Relaxed surfaces of SiCo4Fe3 (R-3m)

Miller indices refer to the conventional cell with roughly a = 4.0 Å, c = 19.6 Å. A slab's termination, or an adsorbate's site, needn't be the most stable one. Unless it was free, the lattice is the bulk crystal's, which may come from another functional.

A (01-18) slab (24 Co, 18 Fe and 6 Si atoms, net moment 91.9 μB), relaxed in r2SCAN:
48
Lattice="3.9866 0 0 0 11.2835 0 0 0 24.1395" pbc="T T F"
Fe 1.993 8.498 7.042
Fe 1.993 0.037 7.1
Si 1.993 2.791 7.101
Fe 1.993 5.616 7.069
Co 0 7.056 7.141
Co 0 1.457 7.2
Co 0 4.172 7.15
Co 0 9.911 7.191
Fe 0 5.651 9.035
Si 0 0.021 9.08
Co 1.993 1.41 9.112
Fe 0 2.826 9.098
Co 1.993 4.244 9.1
Co 1.993 7.065 9.064
Fe 0 8.482 9.057
Co 1.993 9.893 9.089
Co 0 1.421 11.087
Fe 1.993 2.848 11.078
Co 0 4.268 11.089
Fe 1.993 5.681 11.076
Co 0 7.074 11.077
Si 1.993 8.47 11.064
Co 0 9.876 11.062
Fe 1.993 11.278 11.064
Fe 0 0.015 13.061
Co 1.993 1.441 13.052
Fe 0 2.868 13.075
Co 1.993 4.27 13.078
Si 0 5.676 13.075
Co 1.993 7.072 13.062
Fe 0 8.465 13.063
Co 1.993 9.878 13.05
Fe 1.993 0.036 15.041
Co 0 1.453 15.028
Co 0 9.902 15.039
Si 1.993 2.842 15.059
Co 0 4.253 15.051
Fe 1.993 5.664 15.082
Co 0 7.081 15.076
Fe 1.993 8.495 15.104
Co 1.993 1.405 16.94
Co 1.993 4.235 16.948
Si 0 0.072 17.038
Fe 0 2.826 17.04
Co 1.993 7.091 16.998
Co 1.993 9.974 16.989
Fe 0 5.648 17.098
Fe 0 8.53 17.07

A (11-20) slab (24 Co, 18 Fe and 6 Si atoms, net moment 92.4 μB), relaxed in r2SCAN:
48
Lattice="6.9051 0 0 2.3017 6.5233 0 0 0 24.1066" pbc="T T F"
Fe 4.603 3.262 7.035
Si 0 0 7.111
Fe 2.321 1.626 7.07
Co 6.89 2.435 7.138
Co 2.317 4.088 7.138
Fe 6.885 4.897 7.07
Co 4.618 0.824 7.179
Co 4.589 5.7 7.179
Fe 1.151 3.262 9.031
Si 3.453 0 9.067
Co 1.158 0.808 9.102
Fe 5.765 1.624 9.065
Co 3.453 2.442 9.063
Co 5.753 4.081 9.063
Fe 3.442 4.899 9.065
Co 8.049 5.715 9.102
Si 0 0 11.065
Co 4.602 0.808 11.064
Fe 2.305 1.623 11.058
Co 6.912 2.449 11.065
Fe 4.603 3.262 11.051
Co 2.295 4.074 11.065
Fe 6.901 4.901 11.058
Co 4.605 5.716 11.064
Si 3.453 0 13.041
Co 1.15 0.808 13.042
Fe 5.758 1.623 13.048
Co 3.459 2.449 13.042
Co 5.748 4.074 13.042
Fe 3.449 4.901 13.048
Co 8.057 5.716 13.042
Fe 1.151 3.262 13.055
Si 0 0 15.04
Co 4.61 0.808 15.004
Fe 2.312 1.624 15.041
Co 6.906 2.442 15.043
Co 2.301 4.081 15.043
Fe 6.894 4.899 15.041
Co 4.596 5.715 15.004
Fe 4.603 3.262 15.075
Co 1.165 0.824 16.927
Co 8.042 5.7 16.927
Si 3.453 0 16.995
Fe 5.774 1.626 17.037
Co 3.438 2.435 16.968
Co 5.769 4.088 16.968
Fe 3.433 4.897 17.037
Fe 1.151 3.262 17.072

A (0001) slab (8 Co, 6 Fe and 2 Si atoms, net moment 30.4 μB), relaxed in r2SCAN with the first 6 atoms held:
16
Lattice="3.9866 0 0 -1.9933 3.4525 0 0 0 26.3707" pbc="T T F"
Co 0 2.302 11.171
Si 0 0 11.974
Co 1.993 1.151 12.777
Fe 0 2.302 13.593
Co 0 0 14.415
Fe 1.993 1.151 15.236
Fe 0 0 7.198
Co 1.993 1.151 7.988
Fe 0 2.302 8.602
Co 0 0 9.547
Fe 1.993 1.151 10.368
Co 0 2.302 16.018
Fe 0 0 16.876
Co 1.993 1.151 17.687
Si 0 2.302 18.42
Co 0 0 19.113

A (01-15) slab (32 Co, 24 Fe and 8 Si atoms, net moment 123.7 μB), relaxed in r2SCAN:
64
Lattice="3.9866 0 0 0 17.397 0 0 0 24.4966" pbc="T T F"
Fe 0 7.223 7.147
Co 1.993 5.912 7.521
Co 0 14.596 7.455
Fe 0 4.521 7.743
Fe 1.993 13.164 7.786
Co 0 11.824 8.133
Co 1.993 3.165 8.154
Si 0 1.818 8.408
Si 1.993 10.473 8.388
Co 0 9.191 8.743
Co 1.993 0.523 8.786
Fe 1.993 7.862 8.877
Fe 0 16.554 9.004
Co 0 6.42 9.342
Co 1.993 15.139 9.26
Fe 0 13.758 9.604
Fe 1.993 5.038 9.658
Co 0 3.674 10.026
Co 1.993 12.373 10.003
Fe 1.993 2.29 10.345
Fe 0 10.984 10.331
Co 1.993 9.61 10.648
Co 0 0.915 10.68
Si 0 8.248 10.942
Si 1.993 16.951 10.938
Co 1.993 6.898 11.269
Co 0 15.604 11.27
Fe 0 5.547 11.614
Fe 1.993 14.249 11.563
Co 1.993 4.161 11.935
Co 0 12.866 11.899
Fe 1.993 11.466 12.241
Fe 0 2.773 12.256
Co 1.993 1.373 12.598
Co 0 10.078 12.561
Fe 1.993 8.692 12.883
Fe 0 17.387 12.934
Co 0 7.341 13.228
Co 1.993 16.032 13.227
Si 1.993 5.991 13.555
Si 0 14.685 13.558
Co 0 4.629 13.848
Co 1.993 13.324 13.817
Fe 1.993 3.255 14.166
Fe 0 11.949 14.151
Co 0 1.866 14.493
Co 1.993 10.565 14.47
Fe 0 9.201 14.839
Fe 1.993 0.481 14.892
Co 1.993 7.819 15.154
Co 0 16.497 15.237
Fe 1.993 15.083 15.492
Fe 0 6.377 15.619
Co 0 13.716 15.71
Co 1.993 5.047 15.754
Si 0 3.766 16.109
Si 1.993 12.421 16.088
Co 0 11.074 16.343
Co 1.993 2.415 16.364
Fe 0 1.075 16.711
Fe 1.993 9.718 16.753
Co 0 8.327 16.975
Co 1.993 17.04 17.042
Fe 1.993 7.016 17.349
